Relaxed structures from a DFT study of MeCHO adsorbed on Si(100)-(2×1), with one Cl on each dimer atom

They can include metastable forms and reference structures, such as a clean host or a free molecule. Learned potentials proposed many of the starting structures, and made any amorphous part.

A slab (C2Cl8H20OSi56), relaxed in r2SCAN+rVV10 with the first 32 atoms held:
87
Lattice="10.8715 0 0 0 10.8715 0 0 0 32" pbc="T T F"
H 0.805 0.805 5.004
H 6.24 0.804 5
H 1.913 1.913 5.004
H 7.35 1.914 5
H 3.523 3.523 5.004
H 8.958 3.522 5
H 4.63 4.63 5.004
H 10.068 4.632 5
H 0.804 6.24 5
H 6.241 6.241 5.004
H 7.348 7.348 5.004
H 1.914 7.35 5
H 3.522 8.958 5
H 8.959 8.959 5.004
H 4.632 10.068 5
H 10.066 10.066 5.004
Si 0 0 5.927
Si 5.436 0 5.927
Si 2.718 2.718 5.927
Si 8.154 2.718 5.927
Si 0 5.436 5.927
Si 5.436 5.436 5.927
Si 2.718 8.154 5.927
Si 8.154 8.154 5.927
Si 4.077 1.359 7.286
Si 9.513 1.359 7.286
Si 1.359 4.077 7.286
Si 6.795 4.077 7.286
Si 4.077 6.795 7.286
Si 9.513 6.795 7.286
Si 1.359 9.513 7.286
Si 6.795 9.513 7.286
Si 8.132 0.022 8.643
Si 5.458 2.696 8.642
Si 10.85 2.74 8.643
Si 8.176 5.414 8.642
Si 2.696 5.458 8.642
Si 0.022 8.132 8.643
Si 5.414 8.176 8.643
Si 2.74 10.85 8.642
Si 1.359 1.359 9.922
Si 4.077 4.077 9.921
Si 6.796 6.795 9.922
Si 9.513 9.513 9.923
Si 6.795 1.359 10.077
Si 9.512 4.077 10.077
Si 1.359 6.794 10.076
Si 4.077 9.514 10.076
Si -0.001 0.001 11.245
Si 2.718 2.719 11.243
Si 5.437 5.436 11.242
Si 8.154 8.154 11.245
Si 5.437 0 11.474
Si 8.154 2.717 11.475
Si -0.001 5.436 11.473
Si 2.717 8.155 11.472
Si 9.579 1.294 12.727
Si 4.011 1.424 12.724
Si 1.421 4.008 12.723
Si 6.73 4.143 12.725
Si 4.144 6.731 12.72
Si 9.447 6.86 12.726
Si 6.861 9.447 12.726
Si 1.292 9.577 12.724
Si 2.212 0.503 13.933
Si 0.502 2.216 13.945
Si 4.928 3.225 13.933
Si 3.218 4.937 13.929
Si 7.652 5.938 13.94
Si 5.941 7.648 13.938
Si 10.368 8.657 13.94
Si 8.657 10.369 13.939
Cl 0.037 2.715 15.881
Cl 5.419 2.732 15.876
Cl 8.151 5.436 15.872
Cl 2.717 5.454 15.861
Cl 5.443 8.141 15.875
Cl 10.862 8.159 15.874
Cl 2.716 10.866 15.866
Cl 8.161 10.87 15.872
H 2.569 2.63 17.508
C 2.402 3.272 18.402
H 4.287 4.24 18.445
O 1.284 3.593 18.719
C 3.643 3.679 19.129
H 4.206 2.786 19.415
H 3.408 4.279 20.005

A slab (C2Cl8H20OSi56), relaxed in r2SCAN+rVV10 with the first 32 atoms held:
87
Lattice="10.8715 0 0 0 10.8715 0 0 0 32" pbc="T T F"
H 0.805 0.805 5.004
H 6.24 0.804 5
H 1.913 1.913 5.004
H 7.35 1.914 5
H 3.523 3.523 5.004
H 8.958 3.522 5
H 4.63 4.63 5.004
H 10.068 4.632 5
H 0.804 6.24 5
H 6.241 6.241 5.004
H 7.348 7.348 5.004
H 1.914 7.35 5
H 3.522 8.958 5
H 8.959 8.959 5.004
H 4.632 10.068 5
H 10.066 10.066 5.004
Si 0 0 5.927
Si 5.436 0 5.927
Si 2.718 2.718 5.927
Si 8.154 2.718 5.927
Si 0 5.436 5.927
Si 5.436 5.436 5.927
Si 2.718 8.154 5.927
Si 8.154 8.154 5.927
Si 4.077 1.359 7.286
Si 9.513 1.359 7.286
Si 1.359 4.077 7.286
Si 6.795 4.077 7.286
Si 4.077 6.795 7.286
Si 9.513 6.795 7.286
Si 1.359 9.513 7.286
Si 6.795 9.513 7.286
Si 8.132 0.022 8.642
Si 5.458 2.696 8.643
Si 10.85 2.74 8.642
Si 8.176 5.415 8.643
Si 2.697 5.457 8.642
Si 0.022 8.132 8.643
Si 5.415 8.176 8.643
Si 2.74 10.85 8.642
Si 1.359 1.359 9.921
Si 4.077 4.077 9.922
Si 6.795 6.795 9.922
Si 9.512 9.512 9.921
Si 6.796 1.359 10.077
Si 9.513 4.077 10.077
Si 1.359 6.794 10.076
Si 4.078 9.514 10.076
Si 10.87 0.001 11.242
Si 2.718 2.717 11.243
Si 5.437 5.436 11.244
Si 8.154 8.154 11.245
Si 5.437 0 11.474
Si 8.154 2.719 11.475
Si 0 5.436 11.474
Si 2.719 8.153 11.472
Si 9.578 1.293 12.725
Si 4.015 1.428 12.724
Si 1.426 4.013 12.723
Si 6.729 4.143 12.726
Si 4.145 6.731 12.723
Si 9.447 6.861 12.726
Si 6.861 9.447 12.726
Si 1.292 9.577 12.72
Si 2.218 0.5 13.929
Si 0.508 2.212 13.933
Si 4.935 3.221 13.945
Si 3.225 4.933 13.932
Si 7.651 5.939 13.939
Si 5.94 7.651 13.94
Si 10.367 8.659 13.938
Si 8.656 10.37 13.94
Cl 8.158 0 15.872
Cl 0.016 2.707 15.875
Cl 5.402 2.725 15.881
Cl 2.723 5.443 15.866
Cl 8.147 5.438 15.872
Cl 5.446 8.147 15.874
Cl 10.865 8.165 15.874
Cl 2.718 10.851 15.86
H 2.863 2.784 17.444
C 3.022 2.209 18.383
H 1.132 1.254 18.485
O 4.136 1.907 18.73
C 1.775 1.861 19.129
H 1.213 2.774 19.345
H 2.002 1.327 20.049

A slab (C2Cl8H20OSi56), relaxed in r2SCAN+rVV10 with the first 32 atoms held:
87
Lattice="10.8715 0 0 0 10.8715 0 0 0 32" pbc="T T F"
H 0.805 0.805 5.004
H 6.24 0.804 5
H 1.913 1.913 5.004
H 7.35 1.914 5
H 3.523 3.523 5.004
H 8.958 3.522 5
H 4.63 4.63 5.004
H 10.068 4.632 5
H 0.804 6.24 5
H 6.241 6.241 5.004
H 7.348 7.348 5.004
H 1.914 7.35 5
H 3.522 8.958 5
H 8.959 8.959 5.004
H 4.632 10.068 5
H 10.066 10.066 5.004
Si 0 0 5.927
Si 5.436 0 5.927
Si 2.718 2.718 5.927
Si 8.154 2.718 5.927
Si 0 5.436 5.927
Si 5.436 5.436 5.927
Si 2.718 8.154 5.927
Si 8.154 8.154 5.927
Si 4.077 1.359 7.286
Si 9.513 1.359 7.286
Si 1.359 4.077 7.286
Si 6.795 4.077 7.286
Si 4.077 6.795 7.286
Si 9.513 6.795 7.286
Si 1.359 9.513 7.286
Si 6.795 9.513 7.286
Si 8.132 0.022 8.643
Si 5.458 2.696 8.643
Si 10.851 2.739 8.643
Si 8.176 5.415 8.643
Si 2.697 5.457 8.643
Si 0.022 8.132 8.643
Si 5.415 8.176 8.643
Si 2.74 10.85 8.643
Si 1.36 1.359 9.923
Si 4.077 4.076 9.923
Si 6.795 6.796 9.923
Si 9.512 9.512 9.923
Si 6.794 1.358 10.078
Si 9.513 4.077 10.076
Si 1.36 6.795 10.077
Si 4.078 9.513 10.078
Si 0.001 0 11.243
Si 2.719 2.717 11.247
Si 5.435 5.437 11.243
Si 8.154 8.155 11.247
Si 8.154 2.717 11.473
Si 0 5.435 11.473
Si 2.72 8.153 11.474
Si 5.438 10.87 11.477
Si 9.579 1.293 12.724
Si 4.012 1.422 12.73
Si 1.424 4.012 12.725
Si 6.731 4.144 12.721
Si 4.145 6.731 12.726
Si 9.447 6.858 12.724
Si 6.858 9.443 12.731
Si 1.294 9.577 12.723
Si 2.211 0.502 13.939
Si 0.502 2.215 13.939
Si 4.931 3.228 13.93
Si 3.219 4.936 13.938
Si 7.65 5.939 13.939
Si 5.937 7.648 13.95
Si 10.372 8.652 13.938
Si 8.663 10.364 13.934
Cl 0.008 2.712 15.875
Cl 5.439 2.75 15.873
Cl 2.729 5.428 15.875
Cl 8.154 5.434 15.87
Cl 5.45 8.137 15.882
Cl 10.867 8.157 15.872
Cl 2.693 10.867 15.877
Cl 8.193 10.864 15.881
H 5.39 0.047 17.089
C 5.539 10.713 18.171
H 7.007 1.349 18.492
O 5.258 9.633 18.628
H 5.38 1.815 18.931
C 6.09 0.983 18.963
H 6.279 0.692 19.994

A slab (C2Cl8H20OSi56), relaxed in r2SCAN+rVV10 with the first 32 atoms held:
87
Lattice="10.8715 0 0 0 10.8715 0 0 0 32" pbc="T T F"
H 0.805 0.805 5.004
H 6.24 0.804 5
H 1.913 1.913 5.004
H 7.35 1.914 5
H 3.523 3.523 5.004
H 8.958 3.522 5
H 4.63 4.63 5.004
H 10.068 4.632 5
H 0.804 6.24 5
H 6.241 6.241 5.004
H 7.348 7.348 5.004
H 1.914 7.35 5
H 3.522 8.958 5
H 8.959 8.959 5.004
H 4.632 10.068 5
H 10.066 10.066 5.004
Si 0 0 5.927
Si 5.436 0 5.927
Si 2.718 2.718 5.927
Si 8.154 2.718 5.927
Si 0 5.436 5.927
Si 5.436 5.436 5.927
Si 2.718 8.154 5.927
Si 8.154 8.154 5.927
Si 4.077 1.359 7.286
Si 9.513 1.359 7.286
Si 1.359 4.077 7.286
Si 6.795 4.077 7.286
Si 4.077 6.795 7.286
Si 9.513 6.795 7.286
Si 1.359 9.513 7.286
Si 6.795 9.513 7.286
Si 8.132 0.022 8.643
Si 5.458 2.696 8.643
Si 10.85 2.74 8.643
Si 8.176 5.414 8.643
Si 2.696 5.457 8.643
Si 0.022 8.132 8.643
Si 5.414 8.176 8.643
Si 2.74 10.85 8.643
Si 1.359 1.359 9.923
Si 4.077 4.077 9.922
Si 6.796 6.796 9.922
Si 9.512 9.513 9.922
Si 6.795 1.359 10.077
Si 9.513 4.077 10.078
Si 1.359 6.794 10.077
Si 4.077 9.513 10.077
Si 10.87 0.001 11.243
Si 2.718 2.719 11.245
Si 5.437 5.436 11.243
Si 8.154 8.154 11.245
Si 5.437 0 11.474
Si 8.154 2.717 11.474
Si 0 5.436 11.475
Si 2.718 8.154 11.473
Si 9.579 1.294 12.726
Si 4.011 1.424 12.725
Si 1.423 4.01 12.726
Si 6.73 4.144 12.723
Si 4.144 6.73 12.723
Si 9.448 6.861 12.725
Si 6.861 9.447 12.726
Si 1.292 9.577 12.723
Si 2.211 0.504 13.932
Si 0.499 2.217 13.944
Si 4.931 3.224 13.933
Si 3.22 4.936 13.937
Si 7.652 5.938 13.94
Si 5.941 7.649 13.938
Si 10.368 8.657 13.94
Si 8.657 10.369 13.939
Cl 0.023 2.713 15.878
Cl 5.44 2.723 15.87
Cl 8.151 5.438 15.872
Cl 2.722 5.45 15.868
Cl 5.446 8.144 15.875
Cl 10.863 8.16 15.873
Cl 2.714 10.853 15.865
Cl 8.163 10.868 15.874
H 2.662 2.767 17.23
C 2.489 2.693 18.326
H 4.02 1.269 18.712
O 1.417 2.986 18.793
H 4.487 2.931 18.99
C 3.665 2.22 19.118
H 3.416 2.119 20.172

A slab (C2Cl8H20OSi56), relaxed in r2SCAN+rVV10 with the first 32 atoms held:
87
Lattice="10.8715 0 0 0 10.8715 0 0 0 32" pbc="T T F"
H 0.805 0.805 5.004
H 6.24 0.804 5
H 1.913 1.913 5.004
H 7.35 1.914 5
H 3.523 3.523 5.004
H 8.958 3.522 5
H 4.63 4.63 5.004
H 10.068 4.632 5
H 0.804 6.24 5
H 6.241 6.241 5.004
H 7.348 7.348 5.004
H 1.914 7.35 5
H 3.522 8.958 5
H 8.959 8.959 5.004
H 4.632 10.068 5
H 10.066 10.066 5.004
Si 0 0 5.927
Si 5.436 0 5.927
Si 2.718 2.718 5.927
Si 8.154 2.718 5.927
Si 0 5.436 5.927
Si 5.436 5.436 5.927
Si 2.718 8.154 5.927
Si 8.154 8.154 5.927
Si 4.077 1.359 7.286
Si 9.513 1.359 7.286
Si 1.359 4.077 7.286
Si 6.795 4.077 7.286
Si 4.077 6.795 7.286
Si 9.513 6.795 7.286
Si 1.359 9.513 7.286
Si 6.795 9.513 7.286
Si 5.461 2.692 8.639
Si 10.853 2.733 8.642
Si 8.179 5.413 8.638
Si 2.714 5.452 8.627
Si 5.414 8.182 8.646
Si 10.865 8.155 8.642
Si 2.738 10.853 8.645
Si 8.134 0.01 8.661
Si 1.351 1.35 9.934
Si 4.085 4.068 9.921
Si 6.807 6.802 9.915
Si 1.379 6.825 10.003
Si 9.483 9.495 9.991
Si 6.787 1.355 10.08
Si 9.509 4.069 10.066
Si 4.082 9.528 10.083
Si 2.741 2.696 11.245
Si 5.446 5.45 11.219
Si 10.854 0.016 11.285
Si 8.132 8.092 11.336
Si 0.073 5.44 11.364
Si 2.676 8.185 11.439
Si 8.13 2.724 11.474
Si 5.447 10.868 11.503
Si 4.083 6.72 12.624
Si 1.427 4.024 12.661
Si 6.711 4.173 12.712
Si 9.599 6.802 12.688
Si 9.537 1.312 12.763
Si 4.007 1.416 12.771
Si 6.818 9.413 12.8
Si 1.297 9.611 12.767
Si 0.484 2.29 13.906
Si 4.912 3.248 13.935
Si 3.199 4.951 13.887
Si 10.384 8.642 13.949
Si 2.145 0.581 13.979
Si 8.117 5.564 13.997
Si 8.652 10.348 13.961
Si 5.372 8.021 14.063
O 7.558 6.914 14.73
Cl 4.019 9.161 15.094
C 6.271 7.006 15.379
Cl 8.544 4.288 15.541
H 5.83 6.002 15.468
Cl 2.779 5.57 15.814
Cl 8.231 0.038 15.906
Cl 5.327 2.782 15.902
Cl 0.343 2.879 15.874
Cl 10.842 8.113 15.888
Cl 2.25 0.385 16.04
H 6.844 8.612 16.707
C 6.425 7.607 16.756
H 5.455 7.657 17.252
H 7.091 6.978 17.351
